Relaxed point defects in SnZrO4 (P2/c)

Each is one defect in a periodic cell, named by the atoms that it adds and removes. Nearby atoms may have rearranged, and its site needn't be the most stable one. Unless it was free, the lattice is the bulk crystal's, which may come from another functional.

Sn in place of one O atom (O63Sn17Zr16, charge +4), loosely relaxed in r2SCAN:
96
Lattice="9.7501 -5.733 -0.1018 -9.7501 -5.733 0.1018 0.2033 -5.733 -10.4884" pbc="T T T"
O 3.988 -11.846 -10.374
O -0.934 -6.541 -10.184
O -5.826 -11.99 -10.069
O 3.806 -9.159 -10.115
O -1.199 -15.002 -10.012
O -0.747 -12.344 -9.968
O -1.203 -9.34 -10.046
O -6.026 -9.1 -9.853
Sn 5.134 -10.443 -9.285
Zr -2.569 -13.207 -9.248
Sn 0.185 -10.475 -9.167
Zr 2.662 -7.616 -9.217
Sn 0.087 -5.151 -9.19
Zr 3.085 -13.01 -9.119
Sn -4.734 -10.484 -9.084
Zr -2.32 -7.7 -9.141
Sn 0.365 -14.004 -9.033
O 6.03 -12.149 -8.386
O 6.375 -9.157 -8.376
O 1.282 -12.24 -8.261
O 1.536 -9.278 -8.301
O -3.404 -9.249 -8.211
O 1.264 -6.454 -8.188
O -3.688 -12.042 -8.122
O 3.807 -11.06 -7.728
O -1.093 -13.668 -7.528
O -0.892 -10.865 -7.464
O 3.737 -8.057 -7.46
O -1.033 -5.237 -7.474
O -5.919 -10.893 -7.44
O -1.18 -8.029 -7.428
O -6.02 -8.059 -7.292
Zr 2.618 -9.644 -6.569
Zr 7.461 -9.62 -6.622
Zr -2.277 -9.633 -6.47
Sn 0.117 -6.784 -6.483
Sn -4.697 -6.709 -6.472
Sn 4.965 -6.725 -6.549
Sn 0.127 -12.36 -6.428
Zr -7.084 -9.679 -6.299
O 1.454 -13.752 -5.759
O 6.37 -7.97 -5.779
O 6.057 -10.815 -5.742
O 1.462 -8.042 -5.657
O 1.189 -5.133 -5.662
O -3.689 -10.85 -5.595
O 1.26 -10.863 -5.571
O -3.39 -7.97 -5.615
O 3.839 -6.286 -4.904
O -1.022 -11.996 -4.819
O -1.19 -9.166 -4.765
O 3.672 -9.187 -4.835
O -5.872 -6.31 -4.822
O -0.997 -6.313 -4.826
O -1.184 -3.448 -4.845
O -6.07 -9.197 -4.704
Sn 4.952 -10.484 -3.985
Zr 7.419 -7.59 -4.015
Sn -4.735 -10.486 -3.881
Sn 0.107 -10.43 -3.879
Zr 2.548 -7.585 -3.926
Zr -7.243 -7.533 -3.85
Zr -2.338 -7.534 -3.861
Sn 0.097 -4.735 -3.939
O 6.254 -9.192 -3.153
O 6.103 -6.313 -3.09
O 1.406 -3.455 -3.08
O 1.175 -12.05 -3.026
O -3.45 -9.182 -3.037
O 1.394 -9.171 -2.953
O 1.218 -6.284 -3.007
O -3.707 -6.279 -2.929
O 3.891 -5.104 -2.328
O -1.03 -10.906 -2.223
O 3.581 -7.974 -2.159
O -1.061 -5.156 -2.243
O -1.281 -2.336 -2.187
O -6.18 -7.97 -2.141
O -1.244 -7.986 -2.119
O -5.909 -5.065 -2.142
Zr -2.389 -9.664 -1.353
Sn 0.08 -6.656 -1.364
Sn 4.989 -6.703 -1.442
Zr 2.508 -3.931 -1.352
Sn 0.057 -1.066 -1.379
Zr 2.484 -9.626 -1.257
Sn -4.898 -6.684 -1.279
Zr -2.463 -3.946 -1.321
O 6.15 -8.078 -0.51
O -3.631 -8.046 -0.452
O 1.086 -10.904 -0.382
O 6.092 -5.172 -0.439
O 1.081 -5.111 -0.367
O 1.362 -2.291 -0.439
O 1.365 -7.891 -0.264
O -3.663 -5.302 -0.193

Sn in place of one O atom (O63Sn17Zr16, charge +6), loosely relaxed in r2SCAN:
96
Lattice="9.7501 -5.733 -0.1018 -9.7501 -5.733 0.1018 0.2033 -5.733 -10.4884" pbc="T T T"
O 4 -11.852 -10.359
O -1.012 -6.632 -10.271
O -5.815 -12.007 -10.069
O -1.252 -9.332 -10.086
O 3.804 -9.158 -10.113
O -1.037 -15.109 -9.965
O -0.879 -12.239 -10.047
O -6.078 -9.123 -9.839
Sn 5.13 -10.441 -9.287
Sn 0.173 -13.729 -9.226
Zr -2.699 -13.136 -9.234
Sn 0.162 -10.357 -9.183
Zr 2.681 -7.614 -9.21
Sn -0.016 -5.307 -9.247
Zr 3.141 -13.032 -9.093
Sn -4.769 -10.476 -9.072
Zr -2.387 -7.741 -9.149
O 6.048 -12.127 -8.367
O 6.386 -9.135 -8.402
O 1.559 -9.284 -8.285
O 1.316 -12.409 -8.242
O -3.423 -9.259 -8.192
O 1.26 -6.436 -8.197
O -3.704 -11.984 -8.068
O 3.801 -11.089 -7.724
O -1.019 -13.7 -7.594
O -0.841 -10.891 -7.484
O 3.75 -8.063 -7.455
O -1.171 -8.023 -7.461
O -0.957 -5.171 -7.491
O -5.951 -10.913 -7.443
O -5.992 -8.106 -7.267
Zr 2.643 -9.65 -6.552
Zr 7.438 -9.63 -6.625
Zr -2.258 -9.65 -6.464
Sn 0.135 -6.796 -6.479
Sn -4.685 -6.725 -6.459
Sn 4.944 -6.719 -6.52
Sn 0.174 -12.392 -6.411
Zr -6.994 -9.727 -6.178
O 6.388 -7.964 -5.821
O 6.07 -10.823 -5.742
O 1.199 -5.134 -5.667
O -3.68 -10.851 -5.572
O 1.296 -10.891 -5.556
O -8.258 -8.059 -5.633
O 1.473 -8.053 -5.646
O -3.362 -7.979 -5.61
O 8.571 -9.149 -4.994
O 3.79 -6.208 -4.918
O -1.003 -11.995 -4.832
O -1.174 -9.154 -4.77
O 3.695 -9.155 -4.825
O -5.861 -6.293 -4.822
O -0.994 -6.291 -4.849
O -6.003 -9.141 -4.621
Sn 4.96 -10.484 -3.99
Zr 7.417 -7.582 -4.033
Sn 0.1 -4.688 -3.976
Sn 0.113 -10.427 -3.883
Zr 2.55 -7.581 -3.919
Zr -2.319 -7.514 -3.87
Sn -4.709 -10.482 -3.848
Zr -7.228 -7.503 -3.833
O 6.24 -9.174 -3.178
O 6.093 -6.326 -3.084
O 1.397 -3.423 -3.069
O 1.214 -12.002 -2.977
O -3.412 -9.182 -3.028
O 1.242 -6.237 -3.02
O 1.379 -9.151 -2.944
O -3.684 -6.264 -2.909
O -1.073 -5.133 -2.299
O 3.902 -5.103 -2.307
O -1.026 -10.922 -2.226
O -1.297 -2.366 -2.222
O -6.187 -7.972 -2.116
O -1.228 -7.986 -2.094
O 3.533 -7.975 -2.118
O -5.901 -5.074 -2.144
Zr -2.388 -9.677 -1.377
Sn 4.977 -6.711 -1.434
Sn 0.069 -6.594 -1.434
Zr -2.509 -3.971 -1.354
Zr 2.513 -3.931 -1.352
Sn 0.05 -1.118 -1.415
Zr 2.477 -9.665 -1.283
Sn -4.888 -6.695 -1.281
O 6.092 -8.125 -0.516
O -3.612 -8.068 -0.447
O 6.117 -5.169 -0.428
O 1.337 -2.307 -0.411
O 1.069 -10.892 -0.303
O 1.067 -5.135 -0.339
O 1.324 -7.924 -0.197
O -3.669 -5.34 -0.151

Sn in place of one O atom (O63Sn17Zr16, charge -2), loosely relaxed in r2SCAN:
96
Lattice="9.7501 -5.733 -0.1018 -9.7501 -5.733 0.1018 0.2033 -5.733 -10.4884" pbc="T T T"
O -1.261 -14.859 -10.257
O 3.785 -11.912 -10.343
O -0.919 -6.402 -10.3
O -0.987 -12.035 -10.07
O -5.783 -12.006 -10.038
O 3.726 -9.187 -10.037
O -1.157 -9.148 -10.022
O -6.007 -9.14 -9.937
Sn 0.09 -16.289 -9.517
Zr -2.371 -13.359 -9.27
Sn 4.974 -10.537 -9.224
Sn 0.149 -10.431 -9.172
Zr 2.608 -7.537 -9.221
Zr 2.745 -13.186 -9.067
Sn -4.673 -10.442 -9.123
Zr -2.233 -7.45 -9.02
O 5.748 -12.31 -8.46
O 1.368 -11.913 -8.427
O 6.266 -9.302 -8.374
O -3.602 -12.064 -8.258
O 1.498 -9.174 -8.311
O 1.244 -6.392 -8.268
O -3.335 -9.206 -8.235
O -1.62 -5.727 -7.764
O -1.364 -13.947 -7.638
O -5.794 -10.894 -7.475
O -0.946 -10.865 -7.483
O 3.812 -10.937 -7.538
O 3.709 -7.981 -7.47
Sn 0.606 -14.863 -7.404
O -1.051 -8.128 -7.423
O -6.094 -8.098 -7.203
Zr 7.508 -9.827 -6.725
Sn 5.087 -6.747 -6.671
Zr 2.558 -9.563 -6.584
Sn 0.087 -6.609 -6.616
Sn 0.182 -12.32 -6.462
Zr -2.232 -9.599 -6.504
Sn -4.799 -6.722 -6.455
Zr -6.81 -9.875 -6.005
O 6.349 -8.04 -5.797
O 6.024 -10.855 -5.695
O 1.384 -7.965 -5.724
O -3.362 -7.915 -5.674
O -3.605 -10.883 -5.628
O 1.21 -10.73 -5.571
O -8.032 -8.391 -5.183
O 1.495 -5.443 -5.199
O 3.913 -6.181 -5.034
O 3.633 -9.069 -4.854
O -1.028 -6.195 -4.926
O -1.114 -11.901 -4.771
O -1.201 -9.092 -4.771
O -5.945 -6.24 -4.804
O -1.212 -3.483 -4.795
O -5.728 -9.078 -4.541
Zr 7.436 -7.621 -4.104
Zr 2.413 -7.367 -4.055
Sn 4.898 -10.411 -3.998
Sn -4.597 -10.557 -3.853
Sn 0.068 -10.4 -3.885
Zr -2.338 -7.453 -3.897
Sn 0.108 -4.719 -3.835
Zr -7.122 -7.56 -3.719
O 1.139 -12.067 -3.108
O -3.401 -9.151 -3.099
O 6.225 -9.178 -3.11
O 1.377 -9.095 -3.07
O 6.133 -6.35 -3.025
O -3.797 -6.312 -2.993
O 1.397 -3.486 -2.889
O 1.122 -6.34 -2.841
O 3.873 -5.153 -2.373
O 3.575 -7.922 -2.292
O -1.153 -5.158 -2.254
O -1.023 -10.83 -2.213
O -1.297 -7.954 -2.189
O -5.985 -5.082 -2.194
O -1.256 -2.307 -2.244
O -6.148 -8.03 -1.975
Zr -2.487 -9.674 -1.363
Sn 4.909 -6.723 -1.375
Sn 0.082 -1.055 -1.431
Zr 2.46 -9.479 -1.345
Sn -4.894 -6.633 -1.259
Zr 2.517 -4.019 -1.264
Zr -2.417 -3.83 -1.257
Sn -0.027 -6.722 -1.209
O 1.185 -10.921 -0.588
O -3.658 -8.01 -0.487
O 6.208 -7.958 -0.466
O 5.945 -5.152 -0.425
O -3.784 -5.089 -0.351
O 0.976 -5.048 -0.423
O 1.352 -2.272 -0.438
O 1.326 -7.974 -0.308

Sn in place of one O atom (O63Sn17Zr16, charge -4), loosely relaxed in r2SCAN:
96
Lattice="9.7501 -5.733 -0.1018 -9.7501 -5.733 0.1018 0.2033 -5.733 -10.4884" pbc="T T T"
O 3.796 -11.923 -10.307
O -0.917 -6.42 -10.343
O -1.282 -14.892 -10.245
O -0.916 -12.093 -10.005
O -5.766 -11.987 -10.035
O -1.154 -9.16 -10.032
O 3.762 -9.152 -9.984
O -6.012 -9.134 -9.929
Sn 0.072 -16.315 -9.505
Zr -2.371 -13.339 -9.278
Sn 4.978 -10.55 -9.209
Sn 0.151 -10.441 -9.172
Zr 2.622 -7.51 -9.209
Sn -4.672 -10.422 -9.124
Zr 2.714 -13.201 -9.049
Zr -2.223 -7.449 -9.035
O 5.79 -12.289 -8.42
O 1.387 -11.892 -8.387
O 6.233 -9.26 -8.402
O -3.618 -12.047 -8.259
O 1.496 -9.177 -8.321
O 1.212 -6.411 -8.292
O -3.346 -9.195 -8.231
O -1.551 -5.723 -7.836
O -1.369 -13.932 -7.668
O -5.814 -10.874 -7.482
O -0.947 -10.867 -7.473
O 3.82 -10.94 -7.534
O -1.062 -8.151 -7.452
Sn 0.597 -14.879 -7.415
O 3.644 -7.949 -7.429
O -6.1 -8.093 -7.199
Zr 7.456 -9.815 -6.771
Sn 5.031 -6.698 -6.677
Zr 2.53 -9.593 -6.588
Sn 0.098 -6.657 -6.613
Sn 0.155 -12.348 -6.452
Zr -2.239 -9.589 -6.497
Sn -4.801 -6.736 -6.439
Zr -6.85 -9.896 -5.98
O 6.207 -8.014 -5.822
O 5.991 -10.843 -5.726
O 1.295 -8.107 -5.708
O -3.385 -7.944 -5.657
O -3.604 -10.876 -5.623
O 1.217 -10.789 -5.57
O 1.602 -5.665 -5.435
O 8.303 -9.067 -5.11
O -8.041 -8.445 -5.116
O -1.14 -6.28 -5.061
O 3.96 -6.172 -4.955
O 3.606 -9.089 -4.863
O -1.122 -11.896 -4.777
O -1.208 -9.118 -4.771
O -5.947 -6.237 -4.803
O -5.727 -9.085 -4.535
Zr 7.36 -7.6 -4.169
Zr 2.377 -7.376 -4.1
Sn 4.892 -10.404 -4.015
Sn 0.075 -10.411 -3.895
Zr -2.295 -7.432 -3.888
Sn 0.127 -4.526 -3.872
Sn -4.586 -10.541 -3.83
Zr -7.081 -7.578 -3.661
O 1.164 -12.051 -3.113
O 6.206 -9.158 -3.122
O -3.388 -9.138 -3.092
O 1.387 -9.128 -3.074
O -3.792 -6.291 -3.029
O 6.156 -6.301 -2.969
O 1.199 -6.407 -2.821
O 1.579 -3.302 -2.728
O 3.59 -7.922 -2.292
O 3.912 -5.118 -2.32
O -1.228 -2.329 -2.314
O -1.008 -10.848 -2.222
O -1.249 -8.013 -2.198
O -5.962 -5.058 -2.184
O -1.299 -5.293 -2.073
O -6.035 -7.993 -1.944
Sn 0.105 -1.075 -1.454
Zr -2.473 -9.696 -1.373
Zr 2.456 -9.462 -1.351
Sn 4.902 -6.72 -1.363
Sn -4.835 -6.586 -1.257
Zr -2.394 -3.821 -1.293
Sn -0.017 -6.709 -1.231
Zr 2.568 -3.993 -1.212
O 1.187 -10.917 -0.59
O -3.607 -7.986 -0.515
O 6.192 -7.95 -0.443
O 5.955 -5.152 -0.396
O 0.995 -5.043 -0.416
O 1.353 -2.246 -0.385
O 1.327 -7.971 -0.301
O -3.764 -5.07 -0.328

Sn in place of one O atom (O63Sn17Zr16, charge +3, atomic moments summing to 0.8 μB), loosely relaxed in r2SCAN:
96
Lattice="9.7501 -5.733 -0.1018 -9.7501 -5.733 0.1018 0.2033 -5.733 -10.4884" pbc="T T T"
O 3.972 -11.865 -10.369
O -0.927 -6.537 -10.186
O -5.816 -11.999 -10.063
O 3.805 -9.166 -10.114
O -1.225 -14.89 -10.046
O -0.728 -12.313 -9.959
O -1.192 -9.331 -10.04
O -6.016 -9.098 -9.853
Zr -2.529 -13.208 -9.274
Sn 5.129 -10.453 -9.289
Sn 0.19 -10.481 -9.16
Zr 2.661 -7.623 -9.218
Sn 0.116 -5.179 -9.166
Zr 3.052 -13.011 -9.051
Sn -4.732 -10.485 -9.084
Zr -2.31 -7.692 -9.134
Sn 0.446 -14.058 -9.002
O 6.042 -12.142 -8.386
O 6.38 -9.161 -8.388
O 1.538 -9.269 -8.304
O 1.284 -12.116 -8.225
O -3.403 -9.246 -8.215
O 1.267 -6.518 -8.16
O -3.682 -12.051 -8.13
O 3.823 -11.052 -7.712
O -1.06 -13.689 -7.535
O -0.925 -10.862 -7.464
O 3.74 -8.063 -7.461
O -5.927 -10.893 -7.446
O -1.178 -8.051 -7.423
O -1.085 -5.302 -7.429
O -5.982 -8.051 -7.259
Zr 2.607 -9.647 -6.578
Zr 7.467 -9.624 -6.642
Sn 4.965 -6.726 -6.559
Zr -2.285 -9.638 -6.471
Sn 0.103 -6.795 -6.465
Sn -4.679 -6.693 -6.467
Sn 0.123 -12.343 -6.441
Zr -7.116 -9.653 -6.347
O 6.369 -7.967 -5.783
O 1.44 -13.732 -5.748
O 6.064 -10.808 -5.729
O 1.176 -5.122 -5.672
O -3.701 -10.849 -5.598
O 1.247 -10.845 -5.57
O -3.386 -7.966 -5.614
O 1.459 -8.046 -5.648
O 3.838 -6.3 -4.907
O -1.036 -11.993 -4.831
O -1.197 -9.17 -4.766
O 3.671 -9.189 -4.843
O -5.869 -6.305 -4.82
O -0.986 -6.333 -4.793
O -1.194 -3.457 -4.843
O -6.09 -9.209 -4.726
Sn 4.949 -10.476 -3.979
Zr 7.414 -7.589 -4.022
Sn -4.749 -10.486 -3.887
Sn 0.102 -10.432 -3.878
Zr 2.547 -7.589 -3.922
Zr -7.238 -7.546 -3.862
Zr -2.348 -7.542 -3.853
Sn 0.095 -4.737 -3.938
O 1.156 -12.075 -3.062
O 6.257 -9.193 -3.146
O 6.087 -6.325 -3.095
O 1.405 -3.461 -3.079
O -3.457 -9.189 -3.037
O 1.399 -9.179 -2.961
O 1.22 -6.283 -3.004
O -3.714 -6.28 -2.933
O 3.886 -5.105 -2.333
O -1.033 -10.9 -2.223
O 3.594 -7.978 -2.172
O -1.059 -5.149 -2.236
O -1.278 -2.327 -2.191
O -6.183 -7.97 -2.143
O -1.246 -7.977 -2.133
O -5.912 -5.064 -2.142
Sn 0.077 -6.656 -1.355
Sn 4.979 -6.7 -1.43
Sn 0.067 -1.062 -1.385
Zr -2.379 -9.647 -1.333
Sn -4.905 -6.678 -1.28
Zr -2.452 -3.934 -1.312
Zr 2.506 -3.938 -1.349
Zr 2.48 -9.616 -1.243
O 6.161 -8.067 -0.508
O -3.644 -8.031 -0.462
O 1.132 -10.955 -0.438
O 6.088 -5.168 -0.444
O 1.084 -5.104 -0.375
O 1.362 -2.303 -0.442
O 1.348 -7.907 -0.306
O -3.664 -5.288 -0.201

Sn in place of one O atom (O63Sn17Zr16, charge +5, atomic moments summing to 0.7 μB), loosely relaxed in r2SCAN:
96
Lattice="9.7501 -5.733 -0.1018 -9.7501 -5.733 0.1018 0.2033 -5.733 -10.4884" pbc="T T T"
O 4.001 -11.858 -10.359
O -0.97 -6.584 -10.22
O -5.817 -12.002 -10.069
O -1.22 -9.344 -10.058
O 3.802 -9.162 -10.116
O -1.144 -15.058 -9.991
O -0.794 -12.317 -9.998
O -6.051 -9.111 -9.849
Sn 5.134 -10.442 -9.286
Zr -2.63 -13.166 -9.247
Sn 0.182 -10.435 -9.172
Zr 2.67 -7.617 -9.213
Sn 0.029 -5.214 -9.22
Sn 0.278 -13.886 -9.127
Zr 3.111 -13.021 -9.102
Sn -4.749 -10.48 -9.081
Zr -2.348 -7.721 -9.143
O 6.049 -12.132 -8.374
O 6.376 -9.139 -8.389
O 1.293 -12.298 -8.261
O 1.548 -9.282 -8.292
O -3.415 -9.252 -8.202
O 1.26 -6.436 -8.198
O -3.687 -12.01 -8.093
O 3.807 -11.074 -7.725
O -1.06 -13.678 -7.561
O -0.867 -10.874 -7.467
O 3.744 -8.058 -7.457
O -0.997 -5.198 -7.483
O -5.932 -10.904 -7.447
O -1.179 -8.024 -7.439
O -6.008 -8.085 -7.279
Zr 2.633 -9.647 -6.56
Zr 7.443 -9.62 -6.624
Zr -2.27 -9.643 -6.468
Sn 0.125 -6.787 -6.485
Sn -4.69 -6.716 -6.467
Sn 4.958 -6.721 -6.536
Sn 0.153 -12.374 -6.422
Zr -7.032 -9.714 -6.228
O 1.475 -13.774 -5.755
O 6.378 -7.966 -5.796
O 6.063 -10.818 -5.741
O 1.466 -8.046 -5.654
O 1.19 -5.134 -5.662
O -3.686 -10.851 -5.58
O 1.283 -10.879 -5.56
O -3.378 -7.974 -5.612
O 3.797 -6.23 -4.927
O -1.186 -3.435 -4.866
O -1.007 -12.002 -4.824
O -1.184 -9.163 -4.767
O 3.687 -9.164 -4.83
O -5.868 -6.295 -4.824
O -0.996 -6.304 -4.839
O -6.032 -9.162 -4.657
Sn 4.958 -10.48 -3.987
Zr 7.422 -7.587 -4.02
Sn 0.094 -4.714 -3.955
Sn -4.727 -10.487 -3.862
Sn 0.11 -10.429 -3.882
Zr 2.547 -7.58 -3.926
Zr -2.328 -7.525 -3.867
Zr -7.24 -7.515 -3.848
O 6.253 -9.187 -3.16
O 6.089 -6.327 -3.091
O 1.398 -3.437 -3.081
O 1.197 -12.022 -2.995
O -3.436 -9.183 -3.035
O 1.387 -9.159 -2.951
O 1.226 -6.264 -3.012
O -3.7 -6.276 -2.922
O -1.069 -5.151 -2.268
O 3.892 -5.107 -2.314
O -1.034 -10.918 -2.229
O -1.286 -2.35 -2.199
O -6.186 -7.968 -2.134
O -1.237 -7.991 -2.109
O 3.556 -7.974 -2.14
O -5.898 -5.065 -2.139
Zr -2.394 -9.673 -1.372
Sn 4.983 -6.71 -1.436
Sn 0.074 -6.631 -1.395
Zr 2.505 -3.925 -1.357
Sn 0.052 -1.087 -1.391
Zr 2.484 -9.641 -1.275
Sn -4.893 -6.694 -1.281
Zr -2.477 -3.958 -1.33
O -3.622 -8.063 -0.452
O 6.124 -8.105 -0.512
O 6.102 -5.174 -0.438
O 1.075 -5.12 -0.361
O 1.353 -2.293 -0.428
O 1.068 -10.887 -0.346
O 1.346 -7.902 -0.236
O -3.653 -5.335 -0.166

Sn in place of one O atom (O63Sn17Zr16, charge -1, atomic moments summing to 0.7 μB), loosely relaxed in r2SCAN:
96
Lattice="9.7501 -5.733 -0.1018 -9.7501 -5.733 0.1018 0.2033 -5.733 -10.4884" pbc="T T T"
O 3.889 -11.876 -10.39
O -1.31 -14.928 -10.178
O -0.956 -6.474 -10.226
O -0.919 -12.085 -10.085
O -1.176 -9.229 -10.051
O 3.716 -9.184 -10.05
O -5.821 -12.004 -10.043
O -6.003 -9.129 -9.9
Sn 0.016 -16.42 -9.353
Zr -2.354 -13.336 -9.266
Sn 5.029 -10.499 -9.278
Sn 0.166 -10.462 -9.186
Zr 2.58 -7.548 -9.214
Zr 2.87 -13.049 -9.082
Sn -4.708 -10.477 -9.106
Zr -2.292 -7.616 -9.107
O 5.985 -12.166 -8.39
O 1.478 -11.799 -8.404
O 6.238 -9.237 -8.372
O 1.456 -9.152 -8.289
O -3.638 -12.087 -8.228
O -3.38 -9.231 -8.237
O 1.202 -6.429 -8.233
Sn 0.76 -14.491 -7.836
O -1.313 -13.993 -7.65
O 3.868 -10.967 -7.603
O -5.868 -10.9 -7.479
O -0.962 -10.825 -7.494
O 3.681 -8.011 -7.464
O -1.24 -5.414 -7.46
O -1.16 -8.067 -7.432
O -6.008 -8.062 -7.252
Zr 7.38 -9.713 -6.693
Zr 2.557 -9.628 -6.619
Sn 5.001 -6.725 -6.648
Zr -2.262 -9.621 -6.481
Sn -4.746 -6.707 -6.456
Sn 0.094 -6.734 -6.533
Sn 0.145 -12.298 -6.376
Zr -6.922 -9.79 -6.083
O 6.312 -7.986 -5.774
O 6.025 -10.855 -5.66
O 1.431 -7.995 -5.67
O -3.676 -10.868 -5.637
O -3.372 -7.935 -5.646
O 1.213 -10.727 -5.52
O 1.237 -5.23 -5.542
O -8.068 -8.229 -5.272
O 3.798 -6.18 -5.013
O 3.652 -9.13 -4.867
O -1.201 -3.482 -4.874
O -1.203 -9.124 -4.77
O -0.996 -6.313 -4.825
O -5.931 -6.244 -4.819
O -1.131 -11.893 -4.743
O -5.827 -9.086 -4.562
Zr 7.429 -7.627 -4.072
Sn 4.889 -10.451 -3.961
Zr 2.503 -7.526 -3.973
Sn -4.666 -10.536 -3.871
Zr -2.355 -7.487 -3.868
Sn 0.093 -4.74 -3.896
Sn 0.064 -10.397 -3.838
Zr -7.145 -7.532 -3.74
O 1.119 -12.072 -3.07
O -3.429 -9.175 -3.09
O 6.246 -9.208 -3.13
O 6.096 -6.367 -3.088
O 1.387 -9.132 -3
O 1.177 -6.327 -2.954
O 1.403 -3.506 -2.973
O -3.782 -6.308 -2.948
O 3.873 -5.164 -2.368
O 3.628 -8 -2.265
O -1.116 -5.177 -2.271
O -1.041 -10.865 -2.18
O -1.266 -7.979 -2.17
O -5.999 -5.108 -2.173
O -1.273 -2.325 -2.224
O -6.156 -8.032 -1.995
Sn 4.942 -6.731 -1.419
Sn 0.058 -1.061 -1.396
Zr -2.463 -9.653 -1.348
Sn 0.041 -6.718 -1.269
Zr 2.517 -3.994 -1.306
Zr -2.424 -3.92 -1.295
Zr 2.437 -9.543 -1.238
Sn -4.909 -6.656 -1.241
O 1.136 -10.952 -0.495
O -3.653 -8.011 -0.467
O 6.185 -8.021 -0.5
O 5.992 -5.175 -0.459
O 1.006 -5.052 -0.451
O 1.412 -7.911 -0.363
O 1.33 -2.295 -0.44
O -3.781 -5.13 -0.317

Sn in place of one O atom (O63Sn17Zr16, charge -3, atomic moments summing to 0.8 μB), loosely relaxed in r2SCAN:
96
Lattice="9.7501 -5.733 -0.1018 -9.7501 -5.733 0.1018 0.2033 -5.733 -10.4884" pbc="T T T"
O 3.743 -11.858 -10.426
O -0.945 -6.41 -10.357
O -1.253 -14.864 -10.245
O 3.744 -9.211 -10.073
O -5.777 -12.004 -10.045
O -0.987 -12.041 -10.026
O -1.167 -9.143 -10.015
O -6.008 -9.128 -9.93
Sn 0.087 -16.348 -9.53
Zr -2.375 -13.376 -9.264
Sn 4.973 -10.544 -9.227
Zr 2.632 -7.573 -9.245
Zr 2.813 -13.137 -9.071
Sn -4.693 -10.447 -9.121
Sn 0.146 -10.417 -9.147
Zr -2.299 -7.417 -9.053
O 5.561 -12.413 -8.535
O 1.255 -6.4 -8.49
O 1.368 -11.937 -8.431
O 6.182 -9.23 -8.369
O -3.591 -12.052 -8.266
O 1.498 -9.175 -8.282
O -3.368 -9.205 -8.25
O -1.914 -5.627 -7.969
O -1.346 -13.998 -7.647
Sn 0.638 -14.861 -7.452
O -5.799 -10.894 -7.456
O 3.786 -10.935 -7.546
O -0.929 -10.847 -7.454
O -1.121 -8.075 -7.485
O 3.718 -7.977 -7.473
O -6.144 -8.097 -7.172
Zr 7.461 -9.854 -6.771
Sn 5.104 -6.749 -6.683
Sn 0.111 -6.562 -6.641
Sn 0.212 -12.329 -6.453
Zr -2.236 -9.556 -6.538
Zr 2.576 -9.528 -6.547
Sn -4.834 -6.731 -6.451
Zr -6.828 -9.893 -5.961
O 6.369 -8.049 -5.822
O 5.991 -10.856 -5.721
O -3.368 -7.898 -5.683
O 1.448 -7.946 -5.687
O -3.568 -10.882 -5.648
O 1.222 -10.725 -5.57
O -8.03 -8.37 -5.165
O 3.965 -6.205 -5.044
O 1.633 -5.373 -4.979
O -1.076 -11.934 -4.755
O -1.198 -9.105 -4.788
O 3.667 -9.063 -4.834
O -5.955 -6.236 -4.789
O -1.179 -3.507 -4.844
O -1.043 -6.199 -4.696
O -5.7 -9.07 -4.544
Zr 7.461 -7.654 -4.126
Sn 4.904 -10.42 -3.987
Zr 2.423 -7.314 -4.026
Sn -4.566 -10.568 -3.88
Sn 0.081 -10.395 -3.89
Zr -2.336 -7.482 -3.883
Sn 0.097 -4.725 -3.776
Zr -7.11 -7.571 -3.695
O 1.163 -12.054 -3.107
O -3.397 -9.184 -3.072
O 6.255 -9.199 -3.129
O 1.375 -9.078 -3.065
O 6.154 -6.371 -3.046
O -3.798 -6.316 -2.989
O 1.385 -3.46 -2.857
O 1.159 -6.321 -2.737
O 3.885 -5.168 -2.422
O 3.589 -7.932 -2.289
O -1.245 -2.317 -2.261
O -1.016 -10.834 -2.233
O -1.297 -7.958 -2.157
O -5.981 -5.083 -2.18
O -1.121 -5.124 -2.148
O -6.126 -8.055 -1.968
Zr -2.462 -9.696 -1.351
Sn 4.913 -6.711 -1.406
Sn 0.1 -1.076 -1.445
Zr 2.454 -9.468 -1.343
Sn -4.888 -6.642 -1.258
Zr 2.515 -4.075 -1.27
Sn -0.029 -6.73 -1.162
Zr -2.42 -3.828 -1.239
O 1.162 -10.897 -0.624
O -3.648 -8.015 -0.486
O 6.185 -7.959 -0.494
O 1.37 -2.292 -0.463
O 5.953 -5.167 -0.419
O 0.973 -5.04 -0.375
O 1.342 -7.972 -0.277
O -3.787 -5.093 -0.347
